Relaxed structures from a DFT study of the reaction N-H* + Si(nPr)(OMe)3 → N-Si(nPr)(OMe)2* + MeOH (first ligand exchange) on β-Si3N4(0001) with 6.0 NH2 and 6.0 NH per nm²

They can include metastable forms and reference structures, such as a clean host or a free molecule. Learned potentials proposed many of the starting structures, and made any amorphous part.

A slab (C5H57N69O2Si46), relaxed in r2SCAN+rVV10 with the first 60 atoms held:
179
Lattice="13.1581 0 0 -6.5791 11.3953 0 0 0 27.5" pbc="T T F"
H 10.907 0.976 6
H 6.859 1.361 6
H 1.971 1.461 6
H 4.328 4.775 6
H 0.28 5.159 6
H 8.55 5.26 6
H -2.251 8.573 6
H 6.859 8.958 6
H 1.971 9.058 6
H 4.546 1.866 6.36
H -0.657 2.727 6.36
H 9.269 3.005 6.359
H -2.033 5.664 6.36
H 5.922 6.525 6.36
H 2.689 6.803 6.359
H 4.546 9.463 6.36
H -0.657 10.323 6.36
H -3.89 10.602 6.359
N 8.772 0 7.197
Si 10.487 0.212 7.197
Si 7.731 1.379 7.197
Si 1.52 2.207 7.197
N -0.203 2.392 7.197
N 4.609 2.426 7.197
N 8.752 2.779 7.197
N 2.193 3.798 7.197
Si 3.908 4.011 7.197
Si 1.152 5.177 7.197
Si 8.099 6.006 7.197
N -1.97 6.225 7.197
N 6.376 6.191 7.197
N 2.173 6.577 7.197
N -4.386 7.597 7.197
Si -2.672 7.809 7.197
Si 7.731 8.975 7.197
Si 1.52 9.804 7.197
N -0.203 9.989 7.197
N 4.609 10.023 7.197
N -4.406 10.375 7.197
N 4.386 0 8.649
N 10.985 1.02 8.649
N 1.97 1.372 8.649
N 6.783 1.406 8.649
Si 5.059 1.591 8.649
Si -1.152 2.42 8.649
Si 9.251 3.586 8.649
N -2.193 3.799 8.649
N 4.406 4.818 8.649
N 0.203 5.205 8.649
N 8.549 5.171 8.649
Si -1.52 5.389 8.649
Si 5.427 6.218 8.649
Si 2.672 7.384 8.649
N 4.386 7.597 8.649
N -2.173 8.617 8.649
N 1.97 8.969 8.649
N 6.782 9.003 8.649
Si 5.059 9.188 8.649
Si -1.152 10.017 8.649
Si -3.908 11.183 8.649
Si 10.491 0.2 10.101
Si 7.739 1.389 10.1
Si 1.506 2.209 10.101
N -0.218 2.393 10.094
N 4.616 2.414 10.093
N 8.761 2.791 10.094
N 2.192 3.8 10.13
Si 3.913 3.999 10.1
Si 1.159 5.191 10.101
Si 8.086 6.007 10.101
N -1.961 6.211 10.095
N 6.36 6.19 10.095
N 2.181 6.593 10.1
N -4.386 7.597 10.129
Si -2.665 7.797 10.101
Si 7.738 8.986 10.102
Si 1.506 9.802 10.106
N -0.219 9.987 10.093
N 4.616 10.008 10.097
N -4.401 10.389 10.094
N 2.193 11.392 10.125
N 6.794 1.423 11.549
Si -1.168 10.009 11.55
N 4.383 0.003 11.641
N 10.989 1.002 11.552
N 1.954 1.379 11.555
Si 5.077 1.587 11.553
Si -1.162 2.405 11.557
Si 9.247 3.601 11.556
N -2.191 3.797 11.65
N 4.409 4.802 11.555
N 0.217 5.222 11.557
N 8.535 5.176 11.554
Si -1.504 5.384 11.556
Si 5.417 6.206 11.556
Si 2.665 7.401 11.564
N -2.169 8.6 11.555
N 1.944 8.971 11.571
N 6.796 9.012 11.557
Si 5.076 9.184 11.559
Si -3.914 11.201 11.554
N 4.385 7.596 11.657
N -0.156 2.408 12.938
N 4.572 2.451 12.937
N 8.745 2.734 12.939
N -2.018 6.25 12.937
N 6.425 6.217 12.936
N -0.168 10.031 12.929
N 4.573 10.058 12.939
N -4.406 10.326 12.937
Si 10.477 0.233 13.018
Si 7.718 1.368 13.016
Si 1.538 2.206 13.019
Si 3.903 4.018 13.015
Si 1.142 5.153 13.019
Si 8.12 6.009 13.016
N 2.177 6.525 12.961
Si -2.678 7.825 13.019
Si 7.726 8.962 13.019
Si 1.522 9.83 13.024
N 8.772 0.008 13.149
N 2.197 3.797 13.183
N -4.382 7.599 13.183
H 4.18 1.818 13.632
H 9.5 2.681 13.623
H -0.505 3.07 13.63
H -2.446 5.617 13.613
H 2.969 6.415 13.598
H 6.087 6.897 13.617
H -3.654 10.29 13.623
H -0.516 10.699 13.616
H 4.275 9.435 13.685
N 10.886 1.127 14.436
N 6.738 1.27 14.429
N 2.103 1.379 14.43
N 4.346 4.928 14.417
N 0.126 5.061 14.413
N 8.681 5.179 14.426
H 1.798 7.982 14.351
N -2.227 8.722 14.428
N 6.742 8.874 14.434
H 5.327 5.133 14.542
H -0.56 5.792 14.54
N 1.932 8.987 14.48
H 1.779 0.433 14.574
H 11.862 1.301 14.625
H 6.106 2.024 14.649
H 8.371 4.227 14.56
H -1.244 8.922 14.553
H 6.059 9.589 14.632
H 7.239 0.915 15.233
H 10.382 0.803 15.253
H 2.043 1.924 15.279
H 3.918 4.612 15.275
H 0.611 4.849 15.272
H 8.618 5.716 15.28
H -2.648 8.387 15.284
H 7.229 8.58 15.267
Si 2.379 9.467 16.038
H 0.624 6.963 16.228
O 3.998 9.175 16.18
H 3.097 6.571 16.315
O 2.146 11.094 16.257
H 2.23 5.208 17.033
C 2.446 6.276 17.141
C 1.165 7.1 17.169
H 5.746 9.091 17.227
C 4.769 9.573 17.292
H 4.919 10.659 17.301
H 8.66 1.376 17.414
C 1.418 8.595 17.385
C 8.502 0.301 17.52
H 0.456 9.117 17.463
H 7.477 0.131 17.863
H 0.506 6.721 17.958
H 3.013 6.403 18.067
H 4.306 9.275 18.242
H 2.61 11.323 18.287
H 1.914 8.748 18.353

A slab (C5H57N69O2Si46), relaxed in r2SCAN+rVV10 with the first 60 atoms held:
179
Lattice="13.1581 0 0 -6.5791 11.3953 0 0 0 27.5" pbc="T T F"
H 10.907 0.976 6
H 6.859 1.361 6
H 1.971 1.461 6
H 4.328 4.775 6
H 0.28 5.159 6
H 8.55 5.26 6
H -2.251 8.573 6
H 6.859 8.958 6
H 1.971 9.058 6
H 4.546 1.866 6.36
H -0.657 2.727 6.36
H 9.269 3.005 6.359
H -2.033 5.664 6.36
H 5.922 6.525 6.36
H 2.689 6.803 6.359
H 4.546 9.463 6.36
H -0.657 10.323 6.36
H -3.89 10.602 6.359
N 8.772 0 7.197
Si 10.487 0.212 7.197
Si 7.731 1.379 7.197
Si 1.52 2.207 7.197
N -0.203 2.392 7.197
N 4.609 2.426 7.197
N 8.752 2.779 7.197
N 2.193 3.798 7.197
Si 3.908 4.011 7.197
Si 1.152 5.177 7.197
Si 8.099 6.006 7.197
N -1.97 6.225 7.197
N 6.376 6.191 7.197
N 2.173 6.577 7.197
N -4.386 7.597 7.197
Si -2.672 7.809 7.197
Si 7.731 8.975 7.197
Si 1.52 9.804 7.197
N -0.203 9.989 7.197
N 4.609 10.023 7.197
N -4.406 10.375 7.197
N 4.386 0 8.649
N 10.985 1.02 8.649
N 1.97 1.372 8.649
N 6.783 1.406 8.649
Si 5.059 1.591 8.649
Si -1.152 2.42 8.649
Si 9.251 3.586 8.649
N -2.193 3.799 8.649
N 4.406 4.818 8.649
N 0.203 5.205 8.649
N 8.549 5.171 8.649
Si -1.52 5.389 8.649
Si 5.427 6.218 8.649
Si 2.672 7.384 8.649
N 4.386 7.597 8.649
N -2.173 8.617 8.649
N 1.97 8.969 8.649
N 6.782 9.003 8.649
Si 5.059 9.188 8.649
Si -1.152 10.017 8.649
Si -3.908 11.183 8.649
Si 10.492 0.201 10.102
Si 7.738 1.39 10.103
Si 1.506 2.208 10.102
N -0.218 2.393 10.094
N 4.618 2.413 10.096
N 8.76 2.792 10.094
N 2.194 3.799 10.132
Si 3.915 3.998 10.102
Si 1.159 5.189 10.101
Si 8.086 6.006 10.102
N -1.96 6.212 10.094
N 6.361 6.19 10.094
N 2.183 6.59 10.094
N -4.385 7.596 10.132
Si -2.665 7.797 10.101
Si 7.738 8.986 10.103
Si 1.505 9.803 10.103
N -0.22 9.989 10.093
N 4.617 10.01 10.096
N -4.4 10.389 10.094
N 2.192 11.393 10.131
N 4.382 0.003 11.644
N 10.988 1.006 11.553
N 1.951 1.376 11.556
N 6.797 1.42 11.558
Si 5.078 1.586 11.557
Si -1.164 2.409 11.555
Si 9.246 3.601 11.557
N -2.193 3.799 11.647
N 4.413 4.8 11.558
N 0.217 5.221 11.557
N 8.532 5.175 11.556
Si -1.505 5.385 11.556
Si 5.419 6.206 11.556
Si 2.672 7.401 11.553
N -2.168 8.601 11.555
N 1.946 8.969 11.56
N 6.797 9.013 11.557
Si 5.077 9.186 11.557
Si -1.167 10.01 11.551
Si -3.914 11.199 11.555
N 4.389 7.598 11.651
N -0.156 2.425 12.934
N 4.572 2.449 12.943
N 8.752 2.728 12.94
N 6.423 6.216 12.94
N -2.018 6.25 12.937
N 2.196 6.505 12.936
N -0.16 10.038 12.926
N 4.574 10.062 12.934
N -4.406 10.323 12.939
Si 10.482 0.236 13.023
Si 7.725 1.364 13.025
Si 1.537 2.205 13.02
Si 3.903 4.017 13.018
Si 1.147 5.151 13.017
Si 8.118 6.007 13.02
Si -2.682 7.825 13.017
Si 7.722 8.962 13.024
Si 1.531 9.821 13.018
N 8.777 0.001 13.182
N 2.198 3.793 13.184
N -4.386 7.598 13.186
H 4.166 1.816 13.631
H 9.51 2.674 13.621
H -0.499 3.095 13.621
H -2.44 5.618 13.617
H 2.983 6.403 13.581
H 6.086 6.9 13.618
H -3.652 10.285 13.624
H -0.503 10.713 13.61
H 4.273 9.448 13.684
H 1.792 7.908 14.208
N 10.904 1.16 14.42
N 6.744 1.28 14.444
N 2.093 1.373 14.431
N 4.337 4.929 14.427
N 0.149 5.098 14.426
N 8.682 5.177 14.427
N -2.224 8.723 14.423
N 1.946 8.9 14.411
N 6.729 8.88 14.435
H -0.525 5.842 14.543
H -1.236 8.908 14.535
H 1.773 0.424 14.563
H 11.885 1.361 14.551
H 6.099 2.035 14.622
H 8.383 4.221 14.561
H 5.319 5.131 14.555
H 6.05 9.603 14.624
H 10.494 0.773 15.26
H 7.262 1.018 15.274
H 2.018 1.909 15.284
H 3.917 4.584 15.28
H 0.651 4.915 15.284
H 8.626 5.709 15.283
H -2.633 8.384 15.283
H 7.213 8.6 15.276
Si 2.387 9.211 16.01
O 3.912 9.829 16.029
H -0.472 10.48 16.107
H 2.996 6.913 16.474
H 1.285 7.152 16.711
O 1.498 10.383 16.761
C 2.266 7.594 16.935
H 5.288 11.069 16.895
C 0.108 10.214 16.996
C 4.603 10.268 17.184
H -0.137 9.184 17.281
H 5.192 9.45 17.61
H -0.185 10.875 17.814
H 3.919 10.651 17.948
C 2.47 7.632 18.451
H 3.081 5.567 18.687
H 3.457 8.044 18.685
H 1.35 5.83 18.891
H 1.747 8.32 18.902
C 2.336 6.256 19.093
H 2.47 6.295 20.176

A slab (C5H57N69O2Si46), relaxed in r2SCAN+rVV10 with the first 60 atoms held:
179
Lattice="13.1581 0 0 -6.5791 11.3953 0 0 0 27.5" pbc="T T F"
H 10.907 0.976 6
H 6.859 1.361 6
H 1.971 1.461 6
H 4.328 4.775 6
H 0.28 5.159 6
H 8.55 5.26 6
H -2.251 8.573 6
H 6.859 8.958 6
H 1.971 9.058 6
H 4.546 1.866 6.36
H -0.657 2.727 6.36
H 9.268 3.005 6.359
H -2.033 5.664 6.36
H 5.922 6.525 6.36
H 2.69 6.803 6.359
H 4.546 9.463 6.36
H -0.657 10.323 6.36
H -3.89 10.602 6.359
N 8.772 0 7.197
Si 10.487 0.212 7.197
Si 7.731 1.378 7.197
Si 1.52 2.207 7.197
N -0.203 2.392 7.197
N 4.609 2.426 7.197
N 8.752 2.779 7.197
N 2.193 3.798 7.197
Si 3.908 4.011 7.197
Si 1.152 5.177 7.197
Si 8.099 6.006 7.197
N -1.97 6.225 7.197
N 6.376 6.19 7.197
N 2.173 6.577 7.197
N -4.386 7.597 7.197
Si -2.672 7.809 7.197
Si 7.731 8.975 7.197
Si 1.52 9.804 7.197
N -0.203 9.989 7.197
N 4.609 10.023 7.197
N -4.406 10.375 7.197
N 4.386 0 8.649
N 10.985 1.02 8.649
N 1.97 1.372 8.649
N 6.782 1.406 8.649
Si 5.059 1.591 8.649
Si -1.152 2.42 8.649
Si 9.251 3.586 8.649
N -2.193 3.798 8.649
N 4.406 4.818 8.649
N 0.203 5.205 8.649
N 8.549 5.171 8.649
Si -1.52 5.39 8.649
Si 5.427 6.218 8.649
Si 2.672 7.384 8.649
N 4.386 7.597 8.649
N -2.173 8.617 8.649
N 1.97 8.969 8.649
N 6.782 9.003 8.649
Si 5.059 9.188 8.649
Si -1.152 10.017 8.649
Si -3.908 11.183 8.649
Si 10.492 0.201 10.101
Si 7.739 1.389 10.102
Si 1.506 2.209 10.102
N -0.218 2.394 10.095
N 4.616 2.414 10.095
N 8.761 2.791 10.095
N 2.193 3.8 10.131
Si 3.914 3.999 10.102
Si 1.158 5.19 10.102
Si 8.086 6.006 10.102
N -1.962 6.211 10.095
N 6.36 6.19 10.095
N 2.182 6.591 10.096
N -4.386 7.597 10.129
Si -2.665 7.797 10.1
Si 7.738 8.987 10.101
Si 1.506 9.802 10.106
N -0.219 9.988 10.094
N 4.614 10.008 10.096
N -4.401 10.39 10.094
N 2.193 11.392 10.126
N 4.383 0.004 11.643
N 10.992 1.002 11.552
N 1.953 1.379 11.555
N 6.795 1.423 11.554
Si 5.077 1.589 11.556
Si -1.162 2.407 11.558
Si 9.246 3.6 11.558
N 4.412 4.799 11.557
N 0.216 5.224 11.559
N 8.532 5.174 11.556
Si -1.505 5.386 11.558
Si 5.417 6.205 11.557
Si 2.667 7.399 11.558
N -2.168 8.602 11.552
N 1.942 8.966 11.569
N 6.793 9.015 11.555
Si 5.074 9.183 11.557
Si -1.167 10.011 11.552
Si -3.913 11.202 11.554
N -2.192 3.798 11.651
N 4.386 7.595 11.654
N -0.155 2.416 12.939
N 4.578 2.451 12.945
N 8.749 2.731 12.942
N 6.422 6.217 12.94
N -2.021 6.253 12.939
N -0.168 10.035 12.935
N 4.561 10.05 12.939
N -4.406 10.325 12.934
Si 10.474 0.233 13.017
Si 7.723 1.365 13.019
Si 1.538 2.206 13.021
Si 3.904 4.017 13.019
Si 1.145 5.152 13.02
Si 8.117 6.007 13.018
N 2.192 6.513 12.95
Si -2.686 7.828 13.012
Si 7.727 8.962 13.014
Si 1.524 9.824 13.026
N 8.771 0.003 13.147
N 2.2 3.795 13.181
N 8.77 7.597 13.177
H 4.171 1.817 13.633
H 9.505 2.674 13.626
H -0.501 3.077 13.633
H -2.457 5.622 13.612
H 2.987 6.394 13.582
H 6.087 6.898 13.619
H 4.179 9.423 13.642
H -3.65 10.28 13.618
H -0.506 10.72 13.611
H 1.861 7.947 14.261
N 10.89 1.123 14.433
N 6.754 1.263 14.446
N 2.105 1.378 14.429
N 4.336 4.935 14.421
N 0.137 5.082 14.42
N 8.684 5.182 14.427
N -2.25 8.745 14.41
N 6.731 8.899 14.427
H -0.563 5.805 14.506
N 1.973 8.949 14.451
H -1.269 8.962 14.516
H 1.788 0.43 14.571
H 11.868 1.314 14.594
H 6.11 2.013 14.648
H 8.386 4.228 14.567
H 5.316 5.131 14.564
H 6.086 9.666 14.563
H 10.439 0.719 15.246
H 7.288 0.985 15.26
H 2.046 1.919 15.28
H 3.888 4.635 15.277
H 0.632 4.948 15.29
H 8.636 5.719 15.281
H -2.638 8.386 15.272
H 7.243 8.699 15.276
H 4.332 7.668 15.531
H -0.434 7.373 16.055
Si 1.934 9.305 16.114
O 2.507 10.849 16.294
H -0.421 9.844 16.514
C 4.249 8.048 16.553
H 4.82 8.98 16.624
O 2.895 8.248 16.929
C 0.3 9.169 16.995
C -0.274 7.751 17.069
H 4.688 7.317 17.234
H -2.325 8.362 17.44
H 9.919 0.854 17.532
H 0.466 7.087 17.527
C 9.219 0.019 17.591
H -2 6.67 17.847
C -1.578 7.678 17.853
H 8.258 0.397 17.954
H 0.433 9.555 18.014
H 3.024 10.685 18.312
H -1.422 7.97 18.894
